Relaxed point defects in SiN3Ga3C (P3m1)

Each is one defect in a periodic cell, named by the atoms that it adds and removes. Nearby atoms may have rearranged, and its site needn't be the most stable one. Unless it was free, the lattice is the bulk crystal's, which may come from another functional.

One interstitial C atom (C13Ga36N36Si12, charge -1, atomic moments summing to 0.6 μB), loosely relaxed in r2SCAN:
97
Lattice="0 0 10.3164 9.442 5.4513 0 0 10.9026 0" pbc="T T T"
Si 4.704 2.737 0.001
Si 6.328 5.446 0.011
Si 3.187 5.492 0.002
Si 1.605 8.114 0.012
Si 4.729 8.186 0.001
Si 7.858 8.256 0.031
Si 3.105 10.893 0.012
Si 6.238 10.929 0.01
Si 7.808 13.547 0.014
C 9.166 6.76 0.12
Si 9.415 15.961 0.167
N 4.694 2.727 1.812
N 1.571 2.752 1.757
N 3.157 5.442 1.813
N 6.309 5.446 1.826
N 1.599 8.104 1.823
N 4.705 8.172 1.816
N 7.786 8.296 1.842
N 3.114 10.886 1.822
N 6.237 10.923 1.82
N 9.43 10.904 1.807
N 7.819 13.554 1.829
N 0.005 10.577 1.964
Ga 9.373 7.151 2.235
Ga 3.106 1.814 2.479
Ga 1.554 4.541 2.485
Ga 4.717 4.54 2.504
Ga 3.162 7.235 2.524
Ga 6.295 7.28 2.499
Ga 4.702 9.986 2.51
Ga 7.834 10.054 2.517
Ga 6.24 12.705 2.53
Ga 9.433 12.71 2.51
Ga 1.622 9.892 2.592
Ga 7.808 15.351 2.583
N 9.427 7.24 4.303
N 4.716 4.54 4.429
N 1.564 4.557 4.404
N 3.144 7.264 4.444
N 6.275 7.257 4.421
N 4.711 9.988 4.435
N 7.857 10.023 4.432
N 3.147 12.705 4.401
N 6.275 12.717 4.45
N 9.434 12.723 4.439
N 1.59 9.969 4.496
N 7.836 15.422 4.49
Ga 1.551 2.714 5.021
Ga 7.874 8.174 5.039
Ga 4.699 2.726 5.123
Ga 3.141 5.442 5.117
Ga 6.28 5.454 5.147
Ga 9.433 5.46 5.098
Ga 4.72 8.174 5.13
Ga 3.148 10.904 5.143
Ga 6.282 10.898 5.136
Ga 9.435 10.901 5.124
Ga 1.569 8.156 5.159
Ga 7.857 13.609 5.155
N 1.617 2.769 6.935
N 4.718 2.734 7.043
N 3.162 5.465 7.033
N 4.722 8.185 7.048
N 7.848 8.205 6.963
N 6.276 10.909 7.05
N 9.437 10.905 7.046
N 6.298 5.457 7.066
N 9.438 5.483 7.054
N 1.567 8.169 7.071
N 3.138 10.908 7.063
N 7.866 13.619 7.067
Ga 0.026 1.904 7.63
Ga 3.129 1.834 7.735
Ga 1.584 4.559 7.731
Ga 6.315 7.286 7.747
Ga 4.722 4.549 7.761
Ga 3.156 7.271 7.757
Ga 1.556 9.997 7.766
Ga 4.71 9.998 7.767
Ga 7.854 9.995 7.76
Ga 6.279 12.719 7.76
Ga 9.435 12.712 7.776
Ga 7.875 15.444 7.769
C 0.045 2.354 9.524
C 3.121 1.827 9.774
C 4.729 4.552 9.792
C 1.628 4.664 9.765
C 3.185 7.27 9.783
C 6.311 7.284 9.78
C 1.592 9.897 9.795
C 4.69 10 9.797
C 7.795 10.083 9.793
C 6.234 12.708 9.783
C 9.43 12.713 9.802
C 7.811 15.307 9.792
Si 1.63 2.881 10.269
Si 9.424 10.911 10.312

One interstitial Ga atom (C12Ga37N36Si12, charge +3), loosely relaxed in r2SCAN:
97
Lattice="0 0 10.3164 9.442 5.4513 0 0 10.9026 0" pbc="T T T"
Si 4.745 2.74 0.012
Si 6.284 5.447 0.026
Si -0.001 5.463 0.027
Si 3.148 5.464 0.027
Si 1.573 8.148 0.01
Si 4.731 8.169 0.027
Si 7.845 8.191 0.009
Si 6.306 10.898 0.026
Si 7.859 13.622 0.026
Si 1.574 2.823 0.12
Si 3.232 10.854 0.117
Si 9.36 16.305 0.118
N 4.707 2.717 1.811
N 6.296 5.445 1.825
N 0.005 5.453 1.826
N 3.142 5.452 1.825
N 1.574 8.193 1.809
N 4.726 8.18 1.826
N 7.883 8.168 1.808
N 6.294 10.897 1.825
N 7.865 13.631 1.825
N 1.573 2.734 1.878
N 3.155 10.897 1.876
N 9.434 16.348 1.878
Ga 4.716 4.549 2.509
Ga 3.155 7.269 2.509
Ga 6.291 7.26 2.509
Ga 7.873 10 2.509
Ga 6.298 12.712 2.509
Ga 9.433 12.72 2.51
Ga 7.841 4.526 2.557
Ga 1.573 4.573 2.557
Ga 9.43 7.273 2.557
Ga 1.573 9.98 2.557
Ga 4.747 9.978 2.556
Ga 3.157 12.724 2.557
N 4.726 4.555 4.424
N 3.151 7.254 4.424
N 6.277 7.267 4.425
N 7.858 10.005 4.424
N 6.307 12.717 4.424
N 9.432 12.705 4.425
N 3.157 1.823 4.479
N 1.571 4.54 4.471
N 7.866 4.541 4.471
N 9.43 7.273 4.478
N 1.571 9.981 4.478
N 4.717 9.993 4.47
Ga 1.572 2.728 5.125
Ga 4.766 2.751 5.07
Ga 3.155 5.446 5.129
Ga 9.435 5.447 5.123
Ga 6.291 5.461 5.129
Ga 1.571 8.125 5.074
Ga 4.708 8.168 5.128
Ga 7.821 8.201 5.072
Ga 3.149 10.899 5.124
Ga 6.294 10.911 5.128
Ga 9.428 10.896 5.128
Ga 7.875 13.619 5.129
N 4.847 2.797 7
N 1.571 8.038 7.003
N 7.744 8.246 7.001
N 0.029 0.016 7.093
N 1.572 2.678 7.1
N 3.155 5.411 7.055
N 6.32 5.478 7.055
N 4.679 8.187 7.054
N 3.108 10.922 7.096
N 6.264 10.929 7.055
N 9.431 10.861 7.055
N 7.905 13.636 7.055
Ga 9.234 7.375 7.597
Ga 1.564 9.764 7.603
Ga 3.352 12.833 7.586
Ga 1.571 4.547 7.779
Ga 7.856 4.536 7.778
Ga 4.754 4.585 7.766
Ga 3.162 7.215 7.764
Ga 6.235 7.277 7.763
Ga 4.724 9.988 7.779
Ga 7.829 10.035 7.764
Ga 6.349 12.726 7.766
Ga 9.42 12.664 7.764
Ga 1.582 0.918 8.721
C 0.033 1.796 9.795
C 3.116 1.798 9.798
C 4.713 4.543 9.792
C 7.85 4.533 9.807
C 1.573 4.563 9.807
C 3.151 7.275 9.79
C 6.298 7.261 9.79
C 1.572 10.031 9.794
C 4.739 9.982 9.807
C 7.877 9.995 9.79
C 6.291 12.713 9.792
C 9.436 12.725 9.79

One interstitial Ga atom (C12Ga37N36Si12, charge +1), loosely relaxed in r2SCAN:
97
Lattice="0 0 10.3164 9.442 5.4513 0 0 10.9026 0" pbc="T T T"
Si 4.736 2.734 0.014
Si 6.278 5.45 0.003
Si 3.155 5.467 0.004
Si 1.574 8.162 0.017
Si 4.732 8.163 0.006
Si 7.856 8.185 0.017
Si 6.313 10.901 0.003
Si 9.436 10.918 0.006
Si 7.858 13.615 0.003
Si 1.575 2.833 0.148
Si 3.242 10.85 0.149
Si 9.347 5.396 0.161
N 4.742 2.738 1.823
N 3.156 5.461 1.806
N 6.28 5.454 1.804
N 1.576 8.148 1.826
N 4.726 8.164 1.808
N 7.845 8.192 1.826
N 6.308 10.905 1.804
N 9.433 10.914 1.808
N 7.863 13.615 1.804
N 1.577 2.767 1.904
N 9.407 5.431 1.915
N 3.186 10.885 1.906
Ga 3.177 1.834 2.51
Ga 7.805 4.507 2.521
Ga 1.573 4.613 2.522
Ga 4.715 4.552 2.514
Ga 3.159 7.267 2.516
Ga 6.29 7.258 2.514
Ga 9.414 7.289 2.508
Ga 1.577 9.96 2.507
Ga 4.783 9.959 2.521
Ga 7.873 10.005 2.516
Ga 6.299 12.71 2.514
Ga 9.43 12.721 2.514
N 3.161 1.826 4.418
N 7.814 4.512 4.41
N 1.571 4.604 4.412
N 4.71 4.551 4.431
N 3.159 7.272 4.432
N 6.292 7.255 4.43
N 9.428 7.28 4.418
N 1.576 9.977 4.418
N 4.773 9.962 4.411
N 7.877 10.003 4.431
N 6.295 12.708 4.43
N 9.429 12.725 4.43
Ga 1.575 2.774 5.01
Ga 9.401 5.429 4.998
Ga 3.19 10.88 5.008
Ga 4.741 2.738 5.095
Ga 6.284 5.447 5.133
Ga 3.149 5.461 5.134
Ga 1.573 8.153 5.092
Ga 4.73 8.168 5.133
Ga 7.847 8.189 5.092
Ga 6.304 10.901 5.133
Ga 9.437 10.915 5.133
Ga 7.859 13.621 5.132
N 1.577 2.846 6.904
N 9.333 5.39 6.892
N 3.254 10.846 6.903
N 4.743 2.739 7.025
N 1.572 8.152 7.023
N 7.847 8.189 7.023
N 6.274 5.447 7.051
N 3.151 5.471 7.053
N 4.733 8.164 7.053
N 6.313 10.897 7.052
N 9.436 10.92 7.053
N 7.855 13.613 7.051
Ga 3.155 1.823 7.503
Ga 9.436 7.271 7.473
Ga 1.572 9.989 7.47
Ga 7.836 4.525 7.736
Ga 1.573 4.577 7.74
Ga 4.751 9.978 7.739
Ga 4.706 4.548 7.751
Ga 3.157 7.277 7.753
Ga 6.294 7.254 7.752
Ga 7.879 9.999 7.753
Ga 6.291 12.705 7.751
Ga 9.429 12.727 7.753
Ga 1.556 11.798 8.929
C 4.711 4.54 9.78
C 7.848 4.532 9.792
C 1.573 4.567 9.792
C 3.15 7.28 9.781
C 6.302 7.262 9.78
C 4.742 9.981 9.792
C 7.88 9.99 9.781
C 6.287 12.713 9.78
C 9.44 12.729 9.781
C 0.004 1.811 9.944
C 3.142 1.813 9.919
C 1.57 10.001 9.948

One interstitial Ga atom (C12Ga37N36Si12, charge +2, atomic moments summing to 0.8 μB), loosely relaxed in r2SCAN:
97
Lattice="0 0 10.3164 9.442 5.4513 0 0 10.9026 0" pbc="T T T"
Si 4.746 2.74 0.008
Si 3.155 5.465 0.008
Si 6.28 5.45 0.007
Si 1.575 8.151 0.006
Si 4.731 8.165 0.008
Si 7.846 8.19 0.006
Si 6.311 10.901 0.008
Si 9.436 10.917 0.008
Si 7.861 13.616 0.008
Si 1.575 2.841 0.126
Si 9.342 5.394 0.131
Si 3.248 10.845 0.127
N 4.722 2.726 1.812
N 6.287 5.449 1.808
N 3.148 5.457 1.809
N 1.574 8.172 1.81
N 4.726 8.171 1.809
N 7.864 8.18 1.81
N 6.3 10.9 1.809
N 9.439 10.91 1.808
N 7.862 13.623 1.808
N 1.572 2.75 1.881
N 9.42 5.439 1.885
N 3.167 10.889 1.882
Ga 3.163 1.827 2.529
Ga 4.714 4.55 2.507
Ga 7.821 4.516 2.533
Ga 1.571 4.593 2.532
Ga 3.157 7.268 2.506
Ga 6.29 7.259 2.506
Ga 9.42 7.28 2.529
Ga 1.572 9.969 2.529
Ga 4.763 9.966 2.532
Ga 7.873 10.002 2.506
Ga 6.297 12.71 2.507
Ga 9.431 12.721 2.505
N 3.155 1.823 4.44
N 7.84 4.527 4.432
N 1.571 4.573 4.432
N 4.717 4.551 4.422
N 3.155 7.264 4.421
N 6.285 7.261 4.42
N 9.427 7.275 4.44
N 1.571 9.979 4.44
N 4.745 9.978 4.432
N 7.868 10.004 4.421
N 6.299 12.713 4.422
N 9.43 12.716 4.419
Ga 4.749 2.743 5.081
Ga 1.571 2.753 5.06
Ga 9.416 5.437 5.059
Ga 3.152 5.455 5.124
Ga 6.286 5.455 5.123
Ga 1.571 8.138 5.077
Ga 4.72 8.168 5.123
Ga 7.833 8.195 5.077
Ga 3.169 10.888 5.059
Ga 6.3 10.906 5.124
Ga 9.434 10.907 5.123
Ga 7.866 13.62 5.123
N 1.575 2.783 6.984
N 4.786 2.764 7.01
N 3.158 5.448 7.046
N 9.394 5.424 6.984
N 6.298 5.463 7.044
N 1.575 8.103 7.006
N 4.714 8.174 7.045
N 7.804 8.216 7.006
N 3.197 10.876 6.984
N 6.296 10.915 7.046
N 9.436 10.898 7.045
N 7.88 13.626 7.044
Ga 3.239 1.871 7.541
Ga 9.351 7.323 7.532
Ga 1.575 9.889 7.53
Ga 7.845 4.53 7.746
Ga 1.576 4.572 7.746
Ga 4.732 4.566 7.749
Ga 3.163 7.252 7.749
Ga 6.273 7.265 7.749
Ga 4.747 9.982 7.746
Ga 7.861 10.016 7.749
Ga 6.32 12.718 7.749
Ga 9.428 12.703 7.749
Ga 1.57 11.808 8.896
C 0.007 1.812 9.85
C 3.141 1.814 9.847
C 4.714 4.542 9.78
C 7.844 4.529 9.791
C 1.573 4.572 9.789
C 3.151 7.276 9.779
C 6.299 7.262 9.778
C 4.746 9.979 9.789
C 7.877 9.993 9.778
C 6.291 12.714 9.78
C 9.439 12.727 9.778
C 1.572 10.002 9.851

One interstitial Si atom (C12Ga36N36Si13, charge +4), loosely relaxed in r2SCAN:
97
Lattice="0 0 10.3164 9.442 5.4513 0 0 10.9026 0" pbc="T T T"
Si 4.762 2.749 0.006
Si 6.273 5.442 0.024
Si 3.15 5.474 0.023
Si 1.573 8.129 0.005
Si 4.737 8.161 0.024
Si 7.827 8.198 0.006
Si 6.317 10.894 0.023
Si 9.436 10.925 0.024
Si 7.849 13.613 0.024
Si 1.576 2.89 0.161
Si 3.291 10.822 0.16
Si 9.3 16.27 0.16
N 4.697 2.711 1.793
N 6.287 5.44 1.819
N 0.004 5.461 1.82
N 3.141 5.461 1.819
N 1.571 8.204 1.792
N 4.731 8.174 1.819
N 7.891 8.161 1.793
N 6.301 10.892 1.819
N 7.855 13.627 1.819
N 1.573 2.746 1.891
N 9.424 5.44 1.89
N 3.166 10.891 1.89
Ga 4.706 4.547 2.513
Ga 3.157 7.275 2.513
Ga 6.293 7.252 2.513
Ga 7.88 9.998 2.514
Ga 6.292 12.704 2.513
Ga 9.427 12.726 2.512
Ga 3.162 1.825 2.566
Ga 7.818 4.513 2.565
Ga 1.572 4.6 2.565
Ga 9.425 7.276 2.565
Ga 1.573 9.975 2.565
Ga 4.77 9.963 2.565
N 4.719 4.547 4.427
N 3.149 7.263 4.426
N 6.287 7.265 4.426
N 7.865 9.998 4.427
N 6.298 12.716 4.426
N 9.435 12.715 4.426
N 3.154 1.82 4.473
N 7.855 4.535 4.465
N 1.57 4.555 4.465
N 9.43 7.272 4.473
N 1.571 9.982 4.472
N 4.73 9.984 4.465
Ga 1.571 2.743 5.095
Ga 4.758 2.746 5.092
Ga 9.425 5.441 5.096
Ga 3.155 5.454 5.127
Ga 6.285 5.457 5.128
Ga 1.572 8.131 5.092
Ga 4.716 8.163 5.127
Ga 7.828 8.198 5.092
Ga 3.161 10.89 5.095
Ga 6.3 10.908 5.128
Ga 9.428 10.906 5.128
Ga 7.869 13.617 5.127
N 4.785 2.762 7.029
N 1.571 8.103 7.028
N 7.804 8.212 7.029
N 0 0 7.06
N 1.574 2.724 7.061
N 3.152 5.435 7.052
N 6.306 5.462 7.052
N 4.704 8.179 7.053
N 3.145 10.902 7.061
N 6.284 10.914 7.053
N 9.436 10.887 7.053
N 7.883 13.632 7.052
Ga 9.343 7.324 7.536
Ga 1.571 9.879 7.539
Ga 3.245 12.775 7.529
Ga 3.161 7.243 7.75
Ga 7.844 4.528 7.757
Ga 1.572 4.569 7.756
Ga 4.734 4.572 7.75
Ga 6.261 7.264 7.751
Ga 4.743 9.98 7.756
Ga 7.854 10.019 7.751
Ga 6.326 12.716 7.75
Ga 9.421 12.694 7.751
Si 1.574 0.911 9.122
C 0.085 1.767 9.787
C 3.064 1.768 9.789
C 4.701 4.54 9.782
C 7.834 4.523 9.797
C 1.571 4.581 9.797
C 3.153 7.286 9.782
C 6.304 7.251 9.783
C 4.754 9.973 9.796
C 7.887 9.989 9.783
C 1.571 10.092 9.786
C 6.282 12.704 9.781
C 9.432 12.736 9.782

One interstitial Si atom (C12Ga36N36Si13, charge +3, atomic moments summing to 0.6 μB), loosely relaxed in r2SCAN:
97
Lattice="0 0 10.3164 9.442 5.4513 0 0 10.9026 0" pbc="T T T"
Si 4.747 2.74 0.016
Si 6.272 5.442 0.02
Si 3.151 5.475 0.02
Si 1.573 8.146 0.013
Si 4.739 8.16 0.021
Si 7.842 8.191 0.013
Si 6.318 10.894 0.02
Si 9.437 10.926 0.021
Si 7.85 13.612 0.02
Si 1.575 2.884 0.162
Si 3.285 10.823 0.161
Si 9.303 16.273 0.162
N 4.705 2.716 1.809
N 6.284 5.441 1.817
N 0.001 5.463 1.819
N 3.144 5.462 1.818
N 1.572 8.192 1.806
N 4.731 8.171 1.819
N 7.881 8.167 1.806
N 6.303 10.894 1.818
N 7.855 13.623 1.817
N 1.573 2.751 1.896
N 9.419 5.438 1.896
N 3.17 10.888 1.895
Ga 4.707 4.547 2.518
Ga 3.156 7.275 2.517
Ga 6.294 7.252 2.516
Ga 7.879 9.998 2.517
Ga 6.291 12.705 2.518
Ga 9.428 12.726 2.516
Ga 3.163 1.825 2.562
Ga 7.813 4.51 2.557
Ga 1.571 4.606 2.559
Ga 9.422 7.278 2.56
Ga 1.573 9.971 2.56
Ga 4.775 9.96 2.56
N 4.715 4.545 4.432
N 3.152 7.267 4.43
N 6.292 7.261 4.429
N 7.869 9.999 4.43
N 6.294 12.714 4.432
N 9.434 12.721 4.429
N 3.152 1.819 4.464
N 7.844 4.529 4.451
N 1.57 4.569 4.453
N 9.431 7.272 4.462
N 1.571 9.983 4.462
N 4.741 9.977 4.454
Ga 4.748 2.741 5.104
Ga 1.57 2.753 5.083
Ga 9.416 5.436 5.082
Ga 3.153 5.457 5.132
Ga 6.284 5.453 5.131
Ga 1.573 8.141 5.102
Ga 4.723 8.162 5.132
Ga 7.837 8.194 5.102
Ga 3.169 10.885 5.083
Ga 6.302 10.904 5.132
Ga 9.431 10.911 5.131
Ga 7.865 13.618 5.131
N 4.757 2.746 7.036
N 1.572 2.772 7.015
N 9.399 5.426 7.014
N 1.574 8.132 7.034
N 7.83 8.199 7.034
N 3.187 10.878 7.015
N 3.152 5.452 7.055
N 6.29 5.454 7.053
N 4.721 8.172 7.055
N 6.298 10.905 7.055
N 9.438 10.905 7.054
N 7.868 13.622 7.053
Ga 3.194 1.844 7.54
Ga 9.39 7.295 7.539
Ga 1.571 9.935 7.54
Ga 7.836 4.524 7.746
Ga 1.573 4.575 7.746
Ga 4.72 4.558 7.749
Ga 3.162 7.26 7.749
Ga 6.281 7.258 7.749
Ga 4.748 9.977 7.747
Ga 7.868 10.011 7.749
Ga 6.308 12.711 7.749
Ga 9.426 12.712 7.749
Si 1.572 0.908 9.126
C 0.062 1.779 9.822
C 3.084 1.781 9.823
C 4.701 4.537 9.784
C 7.833 4.522 9.794
C 1.572 4.582 9.795
C 3.153 7.288 9.783
C 6.306 7.253 9.783
C 4.755 9.973 9.795
C 7.888 9.989 9.783
C 1.571 10.066 9.822
C 6.279 12.705 9.784
C 9.435 12.737 9.783

N in place of one Ga atom (C12Ga35N37Si12, charge +2), loosely relaxed in r2SCAN:
96
Lattice="0 0 10.3164 9.442 5.4513 0 0 10.9026 0" pbc="T T T"
Si 4.722 2.727 0.008
Si 6.285 5.448 0.013
Si 3.146 5.455 0.006
Si 1.569 8.171 0.006
Si 4.708 8.178 0.006
Si 3.147 10.901 0.013
Si 6.284 10.906 0.006
Si 9.436 10.907 0.014
Si 7.86 13.621 0.006
N 7.883 8.164 1.749
N 1.547 2.714 1.75
N 4.707 2.719 1.821
N 3.132 5.449 1.819
N 6.29 5.452 1.821
N 9.436 5.471 1.75
N 1.57 8.186 1.819
N 4.724 8.171 1.819
N 3.141 10.904 1.822
N 6.3 10.898 1.819
N 9.437 10.9 1.822
N 7.86 13.637 1.819
Ga 3.124 1.821 2.503
Ga 1.563 4.527 2.504
Ga 4.71 4.54 2.506
Ga 7.871 4.553 2.503
Ga 3.143 7.269 2.515
Ga 6.304 7.271 2.502
Ga 9.436 7.266 2.456
Ga 1.559 10.005 2.503
Ga 4.72 9.991 2.506
Ga 7.869 9.977 2.503
Ga 6.288 12.718 2.515
Ga 9.436 12.723 2.506
N 3.107 1.825 4.448
N 1.559 4.512 4.449
N 4.711 4.541 4.43
N 7.884 4.563 4.448
N 3.141 7.269 4.446
N 6.32 7.277 4.447
N 9.435 7.267 4.36
N 1.542 10.017 4.449
N 4.717 9.993 4.43
N 7.87 9.962 4.449
N 6.286 12.719 4.446
N 9.436 12.723 4.43
Ga 1.511 2.694 5.113
Ga 4.701 2.724 5.115
Ga 3.134 5.442 5.116
Ga 6.28 5.446 5.106
Ga 9.433 5.513 5.113
Ga 7.917 8.144 5.111
Ga 1.563 8.188 5.117
Ga 4.727 8.176 5.114
Ga 3.148 10.897 5.108
Ga 6.295 10.893 5.116
Ga 9.435 10.912 5.108
Ga 7.866 13.637 5.116
N 4.649 2.707 7.045
N 3.093 5.406 7.047
N 6.267 5.439 7.029
N 1.553 8.248 7.048
N 4.782 8.156 7.044
N 3.163 10.89 7.03
N 6.34 10.857 7.046
N 9.436 10.931 7.03
N 7.875 13.697 7.046
N 1.236 2.537 7.145
N 9.433 5.842 7.147
N 8.199 7.982 7.149
N 9.427 7.268 7.621
Ga 1.497 4.541 7.777
Ga 4.69 4.529 7.76
Ga 7.826 4.604 7.779
Ga 6.324 7.207 7.778
Ga 3.142 7.269 7.75
Ga 4.74 9.979 7.759
Ga 7.932 9.996 7.778
Ga 1.599 10.058 7.779
Ga 3.103 12.66 7.778
Ga 6.286 12.72 7.751
Ga 9.434 12.753 7.76
C 9.437 7.268 9.587
C 4.715 4.542 9.791
C 7.855 4.538 9.78
C 1.565 4.551 9.778
C 3.14 7.268 9.784
C 6.281 7.263 9.779
C 1.575 9.991 9.78
C 4.715 9.993 9.79
C 7.863 10.001 9.779
C 3.148 12.715 9.779
C 6.288 12.719 9.783
C 9.435 12.719 9.791
Si 1.604 2.746 10.259
Si 7.827 8.196 10.258
Si 9.436 16.314 10.259

N in place of one Ga atom (C12Ga35N37Si12, charge -2), loosely relaxed in r2SCAN:
96
Lattice="0 0 10.3164 9.442 5.4513 0 0 10.9026 0" pbc="T T T"
Si 3.162 5.442 0.001
Si 6.318 5.445 0.002
Si 0.025 5.456 0.017
Si 1.607 8.182 0.004
Si 4.758 8.169 0.032
Si 6.322 10.889 0.027
Si 7.88 13.646 0.021
Si 1.598 2.718 0.056
Si 7.966 8.129 0.111
N 0.061 10.445 1.622
N 1.695 2.807 1.768
N 0.021 5.487 1.821
N 3.177 5.457 1.805
N 6.292 5.451 1.803
N 1.648 8.136 1.809
N 4.764 8.17 1.835
N 3.182 10.896 1.788
N 6.323 10.886 1.834
N 4.744 13.611 1.802
N 7.844 13.627 1.821
N 7.963 8.175 1.98
Ga 3.104 1.825 2.464
Ga 1.579 4.52 2.477
Ga 4.732 4.525 2.484
Ga 7.929 4.673 2.506
Ga 0.012 7.323 2.476
Ga 3.191 7.251 2.505
Ga 1.599 9.999 2.477
Ga 4.739 9.989 2.504
Ga 6.306 12.719 2.499
Ga 6.373 7.242 2.569
Ga 7.922 10.008 2.55
N 8.731 7.032 2.898
N 9.203 7.347 4.253
N 3.116 1.831 4.4
N 1.547 4.585 4.412
N 4.7 4.556 4.417
N 7.828 4.551 4.434
N 3.121 7.287 4.434
N 1.544 10.034 4.413
N 4.7 10.01 4.435
N 6.262 12.735 4.43
N 9.419 12.746 4.414
N 6.218 7.295 4.481
N 7.837 10.04 4.471
Ga 1.481 2.731 4.963
Ga 4.683 2.741 5.103
Ga 3.125 5.461 5.109
Ga 6.267 5.47 5.122
Ga 9.385 5.508 5.052
Ga 1.543 8.205 5.097
Ga 4.673 8.2 5.148
Ga 3.124 10.93 5.098
Ga 6.264 10.934 5.138
Ga 9.426 10.934 5.124
Ga 7.845 13.645 5.101
Ga 7.762 8.229 5.178
N 1.528 2.719 6.946
N 4.712 2.733 7.028
N 3.138 5.455 7.032
N 6.275 5.472 7.043
N 9.434 5.477 6.989
N 1.566 8.177 7.019
N 3.159 10.911 7.012
N 7.859 13.631 7.025
N 4.714 8.186 7.07
N 7.851 8.193 7.085
N 6.292 10.906 7.063
N 9.426 10.916 7.05
Ga 3.117 1.829 7.712
Ga 1.559 4.53 7.726
Ga 4.71 4.545 7.749
Ga 7.857 4.553 7.72
Ga 1.578 10.004 7.702
Ga 3.136 7.272 7.755
Ga 6.292 7.278 7.796
Ga 9.435 7.271 7.77
Ga 4.714 10.004 7.768
Ga 7.866 10 7.796
Ga 6.288 12.73 7.754
Ga 9.433 12.735 7.756
C 1.629 9.974 9.701
C 3.167 12.712 9.744
C 7.862 15.439 9.724
C 0.042 1.78 9.797
C 1.583 4.543 9.758
C 4.736 4.536 9.775
C 0.017 7.276 9.787
C 3.181 7.259 9.78
C 6.341 7.272 9.833
C 4.75 9.985 9.794
C 7.897 9.968 9.841
C 6.314 12.704 9.782
Si 0.039 10.831 10.308
Si 3.164 10.897 10.29
Si 4.735 13.615 10.312

N in place of one Ga atom (C12Ga35N37Si12, charge -4), loosely relaxed in r2SCAN:
96
Lattice="0 0 10.3164 9.442 5.4513 0 0 10.9026 0" pbc="T T T"
Si 3.13 5.429 0.026
Si 6.278 5.447 0.027
Si 1.596 8.183 0.015
Si 4.745 8.166 0.014
Si 0.036 10.887 0.041
Si 6.332 10.892 0.01
Si 9.429 10.909 0.019
Si 4.719 13.603 0.017
Si 7.877 13.663 0.039
Si 1.581 2.703 0.054
Si 7.959 8.091 0.161
N 1.798 2.786 1.742
N 0.121 10.597 1.705
N 6.161 5.315 1.807
N 3.12 5.431 1.829
N 0.021 5.567 1.818
N 7.826 7.215 1.823
N 1.638 8.148 1.816
N 4.709 8.179 1.827
N 8.458 8.542 1.768
N 3.193 10.874 1.809
N 6.303 10.922 1.825
N 4.738 13.561 1.817
N 7.864 13.682 1.832
Ga 1.47 4.442 2.483
Ga 4.643 4.45 2.505
Ga 7.931 4.834 2.483
Ga 3.147 7.225 2.509
Ga 0.008 7.36 2.489
Ga 1.615 9.99 2.511
Ga 4.752 9.993 2.505
Ga 3.115 12.688 2.503
Ga 6.331 12.753 2.5
Ga 6.179 7.134 2.559
Ga 7.915 10.078 2.558
N 1.555 4.549 4.428
N 4.701 4.529 4.441
N 7.86 4.579 4.426
N 3.145 7.262 4.441
N 1.591 9.982 4.441
N 4.724 9.998 4.435
N 3.156 12.714 4.437
N 6.299 12.731 4.436
N 9.441 12.742 4.428
N 6.238 7.273 4.479
N 9.44 7.271 4.522
N 7.849 10.028 4.478
Ga 0.007 0.057 5.096
Ga 1.525 2.701 5.091
Ga 3.125 5.436 5.114
Ga 6.286 5.451 5.128
Ga 7.902 8.15 5.079
Ga 1.573 8.181 5.122
Ga 4.702 8.188 5.15
Ga 3.144 10.908 5.118
Ga 6.289 10.919 5.139
Ga 9.441 10.916 5.121
Ga 4.714 13.618 5.121
Ga 7.872 13.671 5.096
N 1.598 2.738 7.046
N 0.001 5.464 7.043
N 3.145 5.452 7.039
N 1.58 8.165 7.041
N 7.855 8.184 7.047
N 0.007 10.877 7.047
N 3.161 10.901 7.032
N 4.733 13.627 7.041
N 7.869 13.637 7.029
N 6.282 5.453 7.05
N 4.708 8.188 7.063
N 6.286 10.914 7.054
Ga 1.582 9.992 7.747
Ga 0.008 1.813 7.754
Ga 3.148 1.817 7.755
Ga 1.566 4.538 7.766
Ga 4.712 4.539 7.762
Ga 7.87 4.554 7.765
Ga 3.147 7.26 7.77
Ga 6.302 7.281 7.78
Ga 4.722 10.001 7.773
Ga 7.869 9.988 7.773
Ga 6.306 12.728 7.767
Ga 9.437 12.729 7.763
C 1.62 9.973 9.743
C 0.047 1.778 9.751
C 1.558 4.547 9.778
C 4.7 4.521 9.78
C 7.856 4.555 9.774
C 0.007 7.291 9.787
C 3.159 7.253 9.793
C 6.288 7.269 9.79
C 4.742 9.988 9.796
C 7.875 10 9.768
C 3.171 12.693 9.759
C 6.309 12.724 9.792
Si 3.161 10.891 10.315
